Relaxed crystal structures

Ti15ReS32 (Cm), relaxed in r2SCAN:
{"group": "Cm", "cell": {"a": 13.852, "b": 13.89, "c": 9.799, "beta": 90.31}, "sites": [["Ti", "2a", 0, 0, 0], ["Ti", "2a", 0.2472, 0, 0.0016], ["Ti", "2a", 0.5031, 0, 0.0036], ["Ti", "4b", 0.121, 0.1268, 0.7508], ["Ti", "4b", 0.1224, 0.3736, 0.752], ["Ti", "4b", 0.249, 0.2503, 0.5003], ["Ti", "4b", 0.3685, 0.3766, 0.2479], ["Ti", "4b", 0.3712, 0.1235, 0.2507], ["Ti", "4b", 0.495, 0.2506, 0.5024], ["Re", "2a", 0.7443, 0, 0.0079], ["S", "2a", 0.2438, 0, 0.7575], ["S", "2a", 0.2493, 0, 0.2524], ["S", "2a", 0.4928, 0, 0.2557], ["S", "2a", 0.4994, 0, 0.7611], ["S", "2a", 0.7451, 0, 0.2542], ["S", "2a", 0.7448, 0, 0.7607], ["S", "2a", 0.9896, 0, 0.2521], ["S", "2a", 0.9972, 0, 0.7578], ["S", "4b", 0.1194, 0.3729, 0.5088], ["S", "4b", 0.1203, 0.1213, 0.0033], ["S", "4b", 0.1197, 0.1268, 0.5079], ["S", "4b", 0.1218, 0.3763, 0.0058], ["S", "4b", 0.2429, 0.2498, 0.7542], ["S", "4b", 0.2463, 0.2494, 0.2576], ["S", "4b", 0.3682, 0.3773, 0.0049], ["S", "4b", 0.3694, 0.372, 0.502], ["S", "4b", 0.37, 0.1287, 0.5033], ["S", "4b", 0.3711, 0.1226, 0.008], ["S", "4b", 0.4925, 0.251, 0.2573], ["S", "4b", 0.4994, 0.2499, 0.7527]]}

Ti15OsS32 (Cm), relaxed in r2SCAN:
{"group": "Cm", "cell": {"a": 13.813, "b": 13.892, "c": 9.804, "beta": 90.41}, "sites": [["Ti", "2a", 0, 0, 0], ["Ti", "2a", 0.2512, 0, 0.0045], ["Ti", "2a", 0.5071, 0, 0.0074], ["Ti", "4b", 0.1191, 0.1248, 0.7527], ["Ti", "4b", 0.1185, 0.3742, 0.7502], ["Ti", "4b", 0.2469, 0.2504, 0.5], ["Ti", "4b", 0.3651, 0.375, 0.2427], ["Ti", "4b", 0.3687, 0.1252, 0.2512], ["Ti", "4b", 0.4939, 0.2528, 0.5052], ["Os", "2a", 0.7307, 0, 0.0094], ["S", "2a", 0.2407, 0, 0.7541], ["S", "2a", 0.2454, 0, 0.2482], ["S", "2a", 0.4905, 0, 0.256], ["S", "2a", 0.4965, 0, 0.7626], ["S", "2a", 0.7392, 0, 0.2488], ["S", "2a", 0.7402, 0, 0.7627], ["S", "2a", 0.9858, 0, 0.2507], ["S", "2a", 0.9941, 0, 0.757], ["S", "4b", 0.1153, 0.1266, 0.5061], ["S", "4b", 0.115, 0.3724, 0.5071], ["S", "4b", 0.1168, 0.1226, 0.0005], ["S", "4b", 0.1172, 0.3719, 0.0029], ["S", "4b", 0.2401, 0.2498, 0.752], ["S", "4b", 0.2425, 0.2489, 0.2561], ["S", "4b", 0.361, 0.3818, 0.0031], ["S", "4b", 0.3648, 0.3729, 0.4988], ["S", "4b", 0.3659, 0.1281, 0.5003], ["S", "4b", 0.3683, 0.1227, 0.0068], ["S", "4b", 0.4886, 0.2516, 0.2544], ["S", "4b", 0.4948, 0.2502, 0.7499]]}

PdTi15S32 (R3m), relaxed in r2SCAN:
{"group": "R3m", "cell": {"a": 13.871, "c": 17.042}, "sites": [["Pd", "3a", 0, 0, 0], ["Ti", "9b", 0.0825, 0.9175, 0.1606], ["Ti", "9b", 0.1668, 0.8332, 0.3226], ["Ti", "9b", 0.2495, 0.7505, 0.4914], ["Ti", "18c", 0.0024, 0.2511, 0.4933], ["S", "3a", 0, 0, 0.242], ["S", "3a", 0, 0, 0.7449], ["S", "9b", 0.0776, 0.9224, 0.9132], ["S", "9b", 0.0847, 0.9153, 0.4139], ["S", "9b", 0.1665, 0.8335, 0.0813], ["S", "9b", 0.1669, 0.8331, 0.5746], ["S", "9b", 0.2479, 0.7521, 0.2453], ["S", "9b", 0.25, 0.75, 0.7488], ["S", "18c", 0.0039, 0.2522, 0.2457], ["S", "18c", 0.0836, 0.4156, 0.4141]]}

Ti15IrS32 (R3m), relaxed in r2SCAN:
{"group": "R3m", "cell": {"a": 13.887, "c": 16.811}, "sites": [["Ti", "9b", 0.0808, 0.9192, 0], ["Ti", "9b", 0.1658, 0.8342, 0.1685], ["Ti", "9b", 0.2499, 0.7501, 0.3426], ["Ti", "18c", 0.0016, 0.2521, 0.3394], ["Ir", "3a", 0, 0, 0.8563], ["S", "3a", 0, 0, 0.0849], ["S", "3a", 0, 0, 0.5943], ["S", "9b", 0.0777, 0.9223, 0.7647], ["S", "9b", 0.0847, 0.9153, 0.2596], ["S", "9b", 0.166, 0.834, 0.4229], ["S", "9b", 0.167, 0.833, 0.9249], ["S", "9b", 0.2468, 0.7532, 0.5932], ["S", "9b", 0.2478, 0.7522, 0.091], ["S", "18c", 0.0038, 0.2513, 0.0905], ["S", "18c", 0.0857, 0.4168, 0.2605]]}

Ti15TaS32 (R-3m), relaxed in r2SCAN:
{"group": "R-3m", "cell": {"a": 13.893, "c": 17.015}, "sites": [["Ti", "9d", 0.5, 0, 0.5], ["Ti", "18f", 0.2488, 0, 0], ["Ti", "18h", 0.0845, 0.9155, 0.6687], ["Ta", "3b", 0, 0, 0.5], ["S", "6c", 0, 0, 0.2532], ["S", "18h", 0.0822, 0.9178, 0.4157], ["S", "18h", 0.0851, 0.9149, 0.9174], ["S", "18h", 0.1666, 0.8334, 0.5864], ["S", "36i", 0.0037, 0.2521, 0.7491]]}

Ti15TcS32 (Cm), relaxed in r2SCAN:
{"group": "Cm", "cell": {"a": 13.874, "b": 13.886, "c": 9.807, "beta": 90.14}, "sites": [["Ti", "2a", 0, 0, 0], ["Ti", "2a", 0.2471, 0, 0.0025], ["Ti", "2a", 0.5018, 0, 0.0017], ["Ti", "4b", 0.1217, 0.1267, 0.7513], ["Ti", "4b", 0.1225, 0.3736, 0.7521], ["Ti", "4b", 0.2501, 0.2501, 0.5002], ["Ti", "4b", 0.3705, 0.3766, 0.2497], ["Ti", "4b", 0.3718, 0.1234, 0.2512], ["Ti", "4b", 0.4965, 0.2503, 0.5031], ["Tc", "2a", 0.7455, 0, 0.0059], ["S", "2a", 0.244, 0, 0.7576], ["S", "2a", 0.2496, 0, 0.2524], ["S", "2a", 0.4929, 0, 0.255], ["S", "2a", 0.4989, 0, 0.76], ["S", "2a", 0.7444, 0, 0.7587], ["S", "2a", 0.7476, 0, 0.2539], ["S", "2a", 0.9913, 0, 0.2532], ["S", "2a", 0.9978, 0, 0.7584], ["S", "4b", 0.1201, 0.1269, 0.5082], ["S", "4b", 0.1199, 0.3729, 0.5086], ["S", "4b", 0.1206, 0.1215, 0.0033], ["S", "4b", 0.1209, 0.377, 0.0045], ["S", "4b", 0.2429, 0.2499, 0.7543], ["S", "4b", 0.2475, 0.2497, 0.2583], ["S", "4b", 0.3704, 0.1285, 0.5033], ["S", "4b", 0.3701, 0.3718, 0.5027], ["S", "4b", 0.3697, 0.377, 0.0067], ["S", "4b", 0.3708, 0.1228, 0.0082], ["S", "4b", 0.4934, 0.2505, 0.2576], ["S", "4b", 0.4996, 0.25, 0.7525]]}

Ti15TcS32 (Cm), relaxed in r2SCANh:
{"group": "Cm", "cell": {"a": 13.883, "b": 13.881, "c": 9.805, "beta": 90.08}, "sites": [["Ti", "2a", 0, 0, 0], ["Ti", "2a", 0.2445, 0, 0.003], ["Ti", "2a", 0.5009, 0, 0.0008], ["Ti", "4b", 0.1192, 0.1278, 0.7516], ["Ti", "4b", 0.1197, 0.3726, 0.7518], ["Ti", "4b", 0.2498, 0.2501, 0.4996], ["Ti", "4b", 0.3692, 0.1222, 0.2514], ["Ti", "4b", 0.3688, 0.3775, 0.2507], ["Ti", "4b", 0.4941, 0.2502, 0.5043], ["Tc", "2a", 0.7427, 0, 0.0085], ["S", "2a", 0.2413, 0, 0.7602], ["S", "2a", 0.2477, 0, 0.2547], ["S", "2a", 0.489, 0, 0.2585], ["S", "2a", 0.4954, 0, 0.7631], ["S", "2a", 0.7408, 0, 0.7617], ["S", "2a", 0.746, 0, 0.2567], ["S", "2a", 0.9882, 0, 0.2575], ["S", "2a", 0.995, 0, 0.7622], ["S", "4b", 0.1164, 0.1266, 0.5113], ["S", "4b", 0.1161, 0.3732, 0.5113], ["S", "4b", 0.1173, 0.3777, 0.0069], ["S", "4b", 0.1178, 0.1209, 0.0064], ["S", "4b", 0.239, 0.2501, 0.758], ["S", "4b", 0.2448, 0.2499, 0.2617], ["S", "4b", 0.3672, 0.1232, 0.0112], ["S", "4b", 0.3671, 0.1292, 0.5063], ["S", "4b", 0.3669, 0.3711, 0.506], ["S", "4b", 0.3667, 0.3771, 0.0103], ["S", "4b", 0.4908, 0.2505, 0.2604], ["S", "4b", 0.4974, 0.2502, 0.7547]]}
